Relaxed structures: Fm-3m SrF2(111) on C2/m Gd3BiO3(20-1)

3 cells of SrF2(111) on 1 of Gd3BiO3(20-1), with [10-1] along [010]; the film is strained by −2.0% and −3.6% in the plane and +2.7% along its normal. The learned potential PET-MAD placed the film on the substrate, for up to three pairs of terminations. DFT then relaxed up to 6 Å on each side of the interface, with the rest of the substrate held and the rest of the film rigid, and the same atoms of each slab alone.

The interface (8 Bi, 36 F, 24 Gd, 24 O and 18 Sr atoms), relaxed in r2SCAN+rVV10:
110
Lattice="3.9347 0 0 -1.9673 10.3994 0 0 0 60.48" pbc="T T F"
Bi -0.007 5.582 7.278
Gd 0 8.939 8.357
Gd 1.967 2.775 9.123
O 1.968 8.703 9.302
O 1.968 0.373 9.572
Gd 1.966 6.37 9.819
O 0.001 2.412 10.048
O 1.967 4.322 10.617
Gd 0.001 0.246 10.757
O 0.001 6.464 10.954
Gd 0 4.114 11.686
O 1.968 8.94 12.382
Gd 0 7.789 12.663
Bi 1.967 1.777 13.223
Bi 1.967 5.599 14.002
Gd 1.967 9.987 14.562
O 0 8.877 14.869
Gd 0 3.248 15.6
Gd 0 7.002 16.233
O 0 0.778 16.444
O 1.967 3.025 16.7
O 0 4.956 17.096
O 1.967 7.203 17.352
Gd 1.967 0.979 17.562
Gd 1.967 4.733 18.195
O 0 9.503 18.927
Gd 1.967 8.394 19.233
Bi 0 2.382 19.793
Bi 0 6.204 20.572
Gd 1.967 0.192 21.132
O 1.967 9.482 21.439
Gd 1.967 3.852 22.17
Gd 1.967 7.607 22.803
O 1.967 1.382 23.014
O 0 3.629 23.27
O 1.967 5.561 23.666
O 0 7.808 23.922
Gd 0 1.583 24.132
Gd 0 5.338 24.765
O 1.967 10.108 25.497
Gd 0 8.999 25.803
Bi 1.967 2.986 26.363
Bi 1.967 6.809 27.143
Gd 0.001 0.807 27.626
O 0.002 10.088 27.941
Gd -0.013 4.494 28.799
O -0.015 2.118 29.424
Gd 0.047 8.305 29.423
O 1.952 4.274 29.967
Gd 1.956 2.101 30.54
O -0.003 6.17 30.466
O 2.029 8.168 30.5
O 0.044 10.18 31.005
Gd 1.947 5.994 31.431
Gd 2.027 9.776 32.016
Bi -0.09 2.57 32.955
F 1.277 7.848 32.952
F -0.573 9.494 34.06
F 1.891 5.8 34.275
Sr 1.752 1.248 35.266
Sr -0.116 4.738 35.292
Sr 1.72 8.121 35.271
F -0.234 7.058 36.148
F 3.679 0.017 36.155
F 1.834 3.532 36.212
F 1.748 1.242 37.808
F -0.177 4.742 37.811
F 1.756 8.165 37.806
Sr 3.724 0.083 38.683
Sr 1.778 3.55 38.692
Sr -0.207 7.022 38.707
F -0.202 2.387 39.575
F 1.765 5.853 39.575
F -0.202 9.32 39.575
F 3.733 0.094 41.225
F 1.766 3.56 41.225
F -0.202 7.027 41.225
Sr -0.202 2.396 42.112
Sr 1.766 5.862 42.112
Sr -0.202 9.328 42.112
F 1.765 1.231 42.998
F -0.202 4.698 42.998
F 1.765 8.164 42.998
F -0.202 2.405 44.649
F 1.766 5.871 44.649
F -0.202 9.338 44.649
Sr 1.766 1.24 45.536
Sr -0.202 4.706 45.536
Sr 1.766 8.173 45.536
F 3.733 0.076 46.422
F 1.765 3.542 46.422
F -0.202 7.009 46.422
F 1.766 1.249 48.072
F -0.202 4.716 48.072
F 1.766 8.182 48.072
Sr 3.728 0.084 48.962
Sr 1.761 3.551 48.962
Sr -0.206 7.017 48.962
F -0.201 2.385 49.853
F 1.767 5.851 49.853
F -0.201 9.318 49.853
F 3.734 0.099 51.472
F 1.767 3.566 51.472
F -0.201 7.032 51.472
Sr -0.202 2.403 52.37
Sr 1.766 5.87 52.37
Sr -0.201 9.336 52.37
F 1.768 1.239 53.254
F -0.199 4.706 53.254
F 1.768 8.172 53.254

The strained slab of Fm-3m SrF2(111) alone (36 F and 18 Sr atoms), relaxed in r2SCAN+rVV10:
54
Lattice="3.9347 0 0 -1.9673 10.3994 0 0 0 32" pbc="T T F"
F -0.182 2.409 6.569
F 1.785 5.876 6.569
F -0.182 9.342 6.569
Sr 1.784 1.248 7.454
Sr -0.183 4.714 7.454
Sr 1.784 8.181 7.454
F 3.752 0.083 8.352
F 1.785 3.55 8.352
F -0.183 7.016 8.352
F 1.783 1.262 9.97
F -0.184 4.729 9.97
F 1.783 8.195 9.97
Sr 3.749 0.097 10.861
Sr 1.782 3.563 10.861
Sr -0.186 7.03 10.861
F -0.186 2.398 11.751
F 1.782 5.864 11.751
F -0.186 9.331 11.751
F 3.749 0.105 13.402
F 1.782 3.571 13.402
F -0.186 7.038 13.402
Sr -0.185 2.407 14.289
Sr 1.782 5.873 14.289
Sr -0.185 9.339 14.289
F 1.782 1.242 15.175
F -0.186 4.709 15.175
F 1.782 8.175 15.175
F -0.186 2.416 16.825
F 1.782 5.882 16.825
F -0.186 9.349 16.825
Sr 1.782 1.251 17.712
Sr -0.185 4.718 17.712
Sr 1.782 8.184 17.712
F 3.749 0.087 18.598
F 1.782 3.553 18.598
F -0.186 7.02 18.598
F 1.782 1.26 20.249
F -0.185 4.727 20.249
F 1.782 8.193 20.249
Sr 3.745 0.095 21.139
Sr 1.777 3.562 21.139
Sr -0.19 7.028 21.139
F -0.184 2.396 22.03
F 1.783 5.863 22.03
F -0.184 9.329 22.03
F 3.75 0.11 23.649
F 1.783 3.577 23.649
F -0.184 7.043 23.649
Sr -0.185 2.414 24.547
Sr 1.782 5.881 24.547
Sr -0.185 9.347 24.547
F 1.784 1.25 25.43
F -0.183 4.717 25.43
F 1.784 8.184 25.43
